Relaxed structures: Pm-3m ScAl3(100) on P42/mnm RuO2(110)

5 cells of ScAl3(100) on 4 of RuO2(110), with [02-1] along [1-12]; the film is strained by −2.0% and −3.6% in the plane and +1.8% along its normal. The learned potential PET-MAD placed the film on the substrate, for up to three pairs of terminations. DFT then relaxed up to 6 Å on each side of the interface, with the rest of the substrate held and the rest of the film rigid, and the same atoms of each slab alone.

The interface (45 Al, 64 O, 32 Ru and 15 Sc atoms), relaxed in r2SCAN+rVV10:
156
Lattice="6.2205 6.3195 0 -6.2205 6.3195 0 0 0 38.4" pbc="T T F"
O -0.004 0.005 7.35
O -3.115 6.324 7.35
O -0.004 6.324 7.35
O 3.106 6.324 7.35
Ru -4.668 6.321 8.442
Ru -1.557 6.321 8.442
Ru 1.553 6.32 8.442
Ru 4.663 6.321 8.442
O -1.554 1.961 8.474
O 1.556 1.961 8.474
O -1.553 4.363 8.473
O 1.558 4.363 8.473
O -1.554 8.28 8.474
O 1.556 8.28 8.474
O -1.553 10.682 8.473
O 1.558 10.682 8.473
Ru -3.108 3.162 8.618
Ru 0.002 3.162 8.618
Ru 3.112 3.162 8.618
Ru 0.002 9.482 8.618
O 0.002 0.001 9.732
O -3.109 6.321 9.732
O 0.002 6.321 9.732
O 3.112 6.321 9.732
O -0.001 3.159 10.488
O 3.109 3.159 10.488
O -0.001 9.479 10.488
O 3.109 9.479 10.488
Ru 0.001 0.002 11.672
Ru -1.555 3.16 11.702
Ru 1.555 3.16 11.702
O -4.664 5.1 11.688
O -1.553 5.1 11.688
O 1.557 5.1 11.688
O 4.667 5.1 11.688
Ru -3.109 6.322 11.672
Ru 0.001 6.322 11.672
Ru 3.112 6.322 11.672
O -4.664 7.54 11.687
O -1.554 7.54 11.687
O 1.556 7.54 11.687
O 4.667 7.54 11.687
Ru -1.555 9.48 11.702
Ru 1.555 9.48 11.702
O -3.11 3.16 12.921
O 0 3.16 12.921
O 3.11 3.16 12.921
O 0 9.479 12.921
O 0 0 13.622
O -3.11 6.319 13.622
O 0 6.319 13.622
O 3.11 6.319 13.622
O -1.56 1.935 14.845
O 1.554 1.929 14.849
Ru -0.004 3.16 14.818
O -1.557 4.394 14.85
O -1.552 8.246 14.849
O 1.555 8.246 14.814
Ru -3.109 9.477 14.814
Ru 0.009 9.479 14.807
Ru 3.103 9.479 14.807
O -1.551 10.703 14.848
O 1.558 10.713 14.811
O 1.552 4.389 14.851
Ru -4.645 6.315 14.885
Ru -1.555 6.319 14.929
Ru 1.534 6.323 14.886
Ru 4.666 6.321 14.864
O -6.204 6.317 16.041
O 3.093 6.319 16.039
O -3.11 6.316 16.158
O 0.004 6.324 16.16
O 0.054 9.47 16.716
O 3.054 9.497 16.718
O -0.033 3.162 16.776
O -3.108 9.455 16.77
Ru -1.655 3.159 17.882
Ru 1.542 3.153 17.91
Ru -1.481 9.512 17.852
Ru -0.137 0.177 18.041
Ru 3.277 6.108 18.032
O -4.723 7.601 18.048
Ru 1.557 9.475 17.982
O 1.611 5.024 18.057
O -4.791 5.149 18.166
O -1.587 5.098 18.191
O 1.721 7.473 18.159
O -1.505 7.578 18.192
Ru 0.08 6.268 18.298
Ru -3.17 6.387 18.295
O 4.458 7.624 18.685
O 4.913 5.005 18.758
O -0.19 3.077 19.539
O -2.925 9.576 19.552
O 2.852 9.487 19.707
O 0.339 9.466 19.755
Sc 2.541 7.357 20.018
Sc 0.601 11.596 20.027
Sc -1.867 4.547 20.131
Sc -1.223 8.151 20.125
Al -0.715 1.471 20.281
Al 3.86 4.838 20.336
Sc 1.545 3.202 20.619
Al 0.376 5.876 20.896
Al -3.484 6.826 20.879
Al 1.605 9.494 21.12
Al 4.677 6.351 22.52
Al 0.886 1.251 22.672
Al 2.242 5.133 22.677
Al -2.776 8.804 22.745
Al 3.56 8.828 22.73
Al -0.416 10.179 22.713
Al -0.318 3.904 22.755
Al -4.027 5.083 22.762
Al -1.55 6.355 22.752
Al 0.942 7.612 22.77
Al -0.916 1.93 24.837
Sc 1.566 3.19 24.81
Al 4.05 4.449 24.828
Al 0.316 5.724 24.813
Al -3.406 6.976 24.81
Sc 2.84 6.965 24.848
Al 1.567 9.508 24.831
Sc 0.292 12.052 24.842
Sc -2.161 4.436 24.878
Sc -0.931 8.265 24.876
Al 0.943 1.294 26.905
Al -0.3 3.822 26.904
Al -4.032 5.086 26.904
Al 2.187 5.085 26.905
Al -1.546 6.349 26.905
Al 4.677 6.35 26.904
Al 0.945 7.614 26.904
Al -2.788 8.878 26.904
Al 3.431 8.877 26.905
Al -0.301 10.141 26.905
Al -0.923 1.926 29.025
Sc 1.564 3.19 28.956
Sc -2.168 4.454 28.956
Al 4.053 4.454 29.025
Al 0.321 5.718 29.025
Al -3.411 6.982 29.025
Sc 2.808 6.981 28.956
Sc -0.924 8.245 28.956
Al 1.565 9.509 29.025
Sc 0.32 12.037 28.956
Al 0.943 1.295 31.113
Al -0.303 3.825 31.117
Al -4.035 5.088 31.117
Al 2.187 5.087 31.113
Al -1.546 6.351 31.113
Al 4.674 6.352 31.117
Al 0.941 7.616 31.117
Al -2.791 8.88 31.117
Al 3.431 8.879 31.113
Al -0.302 10.143 31.113

The strained slab of Pm-3m ScAl3(100) alone (45 Al and 15 Sc atoms), relaxed in r2SCAN+rVV10:
60
Lattice="6.2205 6.3195 0 -6.2205 6.3195 0 0 0 24" pbc="T T F"
Sc 1.54 3.193 6.723
Sc -2.192 4.457 6.723
Sc 2.784 6.985 6.723
Sc -0.948 8.248 6.723
Sc 0.296 12.04 6.723
Al -0.948 1.929 6.846
Al 4.028 4.457 6.846
Al 0.296 5.721 6.846
Al -3.436 6.985 6.846
Al 1.54 9.512 6.846
Al 0.918 1.297 8.824
Al -0.326 3.825 8.824
Al -4.058 5.089 8.824
Al 2.162 5.089 8.824
Al -1.57 6.353 8.824
Al 4.65 6.353 8.824
Al 0.918 7.616 8.824
Al -2.814 8.88 8.824
Al 3.406 8.88 8.824
Al -0.326 10.144 8.824
Al -0.948 1.929 10.935
Sc 1.54 3.192 10.933
Sc -2.192 4.456 10.933
Al 4.028 4.457 10.935
Al 0.296 5.72 10.935
Al -3.436 6.984 10.935
Sc 2.784 6.984 10.933
Sc -0.948 8.248 10.933
Al 1.54 9.512 10.935
Sc 0.296 12.04 10.933
Al 0.917 1.296 13.001
Al -0.325 3.825 13
Al -4.057 5.089 13
Al 2.161 5.088 13.001
Al -1.571 6.352 13.001
Al 4.651 6.353 13
Al 0.919 7.617 13
Al -2.813 8.88 13
Al 3.405 8.88 13.001
Al -0.327 10.144 13.001
Al -0.949 1.929 15.121
Sc 1.539 3.192 15.052
Sc -2.193 4.456 15.052
Al 4.028 4.457 15.121
Al 0.295 5.721 15.121
Al -3.437 6.984 15.121
Sc 2.783 6.984 15.052
Sc -0.949 8.248 15.052
Al 1.539 9.512 15.121
Sc 0.295 12.04 15.052
Al 0.917 1.298 17.209
Al -0.328 3.827 17.214
Al -4.061 5.091 17.214
Al 2.161 5.09 17.209
Al -1.571 6.354 17.209
Al 4.648 6.355 17.214
Al 0.916 7.619 17.214
Al -2.816 8.883 17.214
Al 3.405 8.881 17.209
Al -0.327 10.145 17.209

The interface (45 Al, 64 O, 32 Ru and 15 Sc atoms), relaxed in r2SCAN+rVV10:
156
Lattice="6.2205 6.3195 0 -6.2205 6.3195 0 0 0 38.4" pbc="T T F"
O -0.004 0.005 7.429
O -3.115 6.324 7.429
O -0.004 6.324 7.429
O 3.106 6.324 7.429
Ru -4.668 6.321 8.521
Ru -1.557 6.321 8.521
Ru 1.553 6.32 8.521
Ru 4.663 6.321 8.521
O -1.554 1.961 8.553
O 1.556 1.961 8.553
O -1.553 4.363 8.552
O 1.558 4.363 8.552
O -1.554 8.28 8.553
O 1.556 8.28 8.553
O -1.553 10.682 8.552
O 1.558 10.682 8.552
Ru -3.108 3.162 8.698
Ru 0.002 3.162 8.698
Ru 3.112 3.162 8.698
Ru 0.002 9.482 8.698
O 0.002 0.001 9.811
O -3.109 6.321 9.811
O 0.002 6.321 9.811
O 3.112 6.321 9.811
O -0.001 3.159 10.567
O 3.109 3.159 10.567
O -0.001 9.479 10.567
O 3.109 9.479 10.567
Ru 0.001 0.002 11.751
Ru -1.555 3.16 11.781
Ru 1.555 3.16 11.781
O -4.664 5.1 11.767
O -1.553 5.1 11.767
O 1.557 5.1 11.767
O 4.667 5.1 11.767
Ru -3.109 6.322 11.751
Ru 0.001 6.322 11.751
Ru 3.112 6.322 11.751
O -4.664 7.54 11.766
O -1.554 7.54 11.766
O 1.556 7.54 11.766
O 4.667 7.54 11.766
Ru -1.555 9.48 11.781
Ru 1.555 9.48 11.781
O -3.11 3.16 13
O 0 3.16 13
O 3.11 3.16 13
O 0 9.479 13
O 0 0 13.701
O -3.11 6.319 13.701
O 0 6.319 13.701
O 3.11 6.319 13.701
O -1.564 1.933 14.928
O 1.548 1.941 14.937
Ru -3.11 3.171 14.884
Ru -0.017 3.171 14.885
Ru 3.109 3.173 14.885
O -1.565 4.402 14.884
O 1.55 4.396 14.905
O -1.556 8.259 14.933
O 1.549 8.259 14.949
Ru -0.011 9.496 14.889
O -1.564 10.723 14.884
O 1.556 10.717 14.912
Ru -4.668 6.322 14.977
Ru -1.551 6.325 14.971
Ru 1.56 6.318 14.977
Ru 4.658 6.323 14.986
O -3.098 6.322 16.215
O -0.006 6.293 16.191
O 3.119 6.308 16.229
O 0 12.618 16.185
O -3.082 3.26 16.813
O -0.078 3.267 16.796
O 3.127 3.287 16.804
O -0.047 9.651 16.802
Ru 1.525 3.181 17.871
Ru 1.549 9.541 17.893
Ru -1.577 3.244 18.038
O -4.708 7.645 17.984
O -1.552 7.74 18.032
O 1.49 7.689 18.002
Ru -1.575 9.63 18.015
Ru -3.121 6.517 18.242
Ru -0.041 6.516 18.212
O 4.651 7.673 18.16
Ru -0.033 0.146 18.259
Ru 3.032 6.512 18.345
O 1.503 5.145 18.352
O -4.625 5.18 18.364
O -1.578 5.189 18.559
O 4.593 5.224 18.61
O 0.153 3.274 19.404
O 0.147 9.787 19.402
O 2.857 3.231 19.472
O 2.942 9.557 19.528
Al 1.562 4.465 20.092
Al 1.659 10.815 20.096
Al -1.614 5.679 20.334
Al 4.325 5.571 20.419
Al -3.099 8.033 20.425
Al 3.05 8.008 20.503
Al 0.491 0.537 20.709
Al 0.649 6.919 20.732
Al -0.643 9.217 20.842
Al -0.714 2.968 20.881
Sc -3.737 6.143 22.582
Al -0.011 11.225 22.644
Al 1.232 2.36 22.66
Al -2.532 3.644 22.723
Sc -0.02 4.916 22.741
Al 2.456 6.141 22.663
Al -1.255 7.422 22.726
Sc -2.508 9.975 22.715
Sc 4.895 7.423 22.766
Sc 1.248 8.664 22.837
Al -3.146 8.05 24.748
Al -0.646 3.001 24.78
Al 1.847 4.274 24.768
Al -1.906 5.538 24.761
Al 4.347 5.514 24.774
Al -5.607 6.8 24.757
Al 0.596 6.782 24.807
Al 3.089 8.051 24.811
Al -0.652 9.314 24.79
Al 1.83 10.614 24.768
Al 1.221 2.37 26.842
Al -2.512 3.634 26.842
Al 2.465 6.162 26.842
Al -1.268 7.426 26.842
Al -0.023 11.217 26.842
Sc -0.024 4.897 26.852
Sc -3.756 6.161 26.852
Sc 4.952 7.425 26.852
Sc 1.22 8.689 26.852
Sc -2.512 9.953 26.852
Al -0.648 3.004 28.945
Al 1.842 4.269 28.945
Al -1.89 5.533 28.945
Al 4.328 5.532 28.945
Al -5.623 6.797 28.945
Al 0.596 6.796 28.945
Al -3.136 8.06 28.945
Al 3.086 8.06 28.945
Al -0.646 9.324 28.945
Al 1.84 10.588 28.945
Al 1.218 2.372 30.999
Al -2.514 3.636 30.999
Sc -0.028 4.898 30.995
Sc -3.76 6.162 30.995
Al 2.462 6.164 30.999
Al -1.27 7.428 30.999
Sc 4.949 7.426 30.995
Sc 1.216 8.69 30.995
Sc -2.516 9.954 30.995
Al -0.026 11.22 30.999

The strained slab of Pm-3m ScAl3(100) alone (45 Al and 15 Sc atoms), relaxed in r2SCAN+rVV10:
60
Lattice="6.2205 6.3195 0 -6.2205 6.3195 0 0 0 24" pbc="T T F"
Al -0.696 3.016 6.788
Al 1.791 4.282 6.785
Al -1.943 5.548 6.785
Al 4.278 5.544 6.788
Al -5.675 6.809 6.783
Al 0.547 6.808 6.787
Al -3.187 8.073 6.788
Al 3.034 8.074 6.783
Al -0.698 9.338 6.784
Al 1.788 10.599 6.788
Al 1.17 2.384 8.875
Al -2.563 3.648 8.875
Sc -0.074 4.911 8.945
Sc -3.807 6.175 8.945
Al 2.414 6.175 8.875
Al -1.318 7.439 8.876
Sc 4.902 7.439 8.944
Sc 1.169 8.704 8.944
Sc -2.563 9.967 8.944
Al -0.075 11.231 8.875
Al -0.696 3.015 10.996
Al 1.793 4.28 10.998
Al -1.939 5.544 10.998
Al 4.28 5.543 10.996
Al -5.672 6.808 10.998
Al 0.548 6.807 10.996
Al -3.185 8.071 10.996
Al 3.037 8.071 10.998
Al -0.695 9.335 10.998
Al 1.792 10.599 10.996
Al 1.172 2.384 13.059
Al -2.56 3.648 13.059
Sc -0.073 4.911 13.069
Sc -3.805 6.175 13.069
Al 2.416 6.175 13.059
Al -1.316 7.439 13.059
Sc 4.903 7.439 13.069
Sc 1.171 8.703 13.069
Sc -2.561 9.966 13.069
Al -0.072 11.231 13.059
Al -0.697 3.018 15.162
Al 1.793 4.282 15.162
Al -1.939 5.546 15.162
Al 4.279 5.545 15.162
Al -5.671 6.81 15.162
Al 0.547 6.809 15.162
Al -3.185 8.073 15.162
Al 3.037 8.074 15.162
Al -0.695 9.338 15.162
Al 1.791 10.601 15.162
Al 1.17 2.386 17.217
Al -2.563 3.65 17.217
Sc -0.077 4.912 17.213
Sc -3.809 6.175 17.213
Al 2.414 6.178 17.217
Al -1.319 7.441 17.217
Sc 4.9 7.439 17.213
Sc 1.168 8.703 17.213
Sc -2.565 9.967 17.213
Al -0.074 11.233 17.217
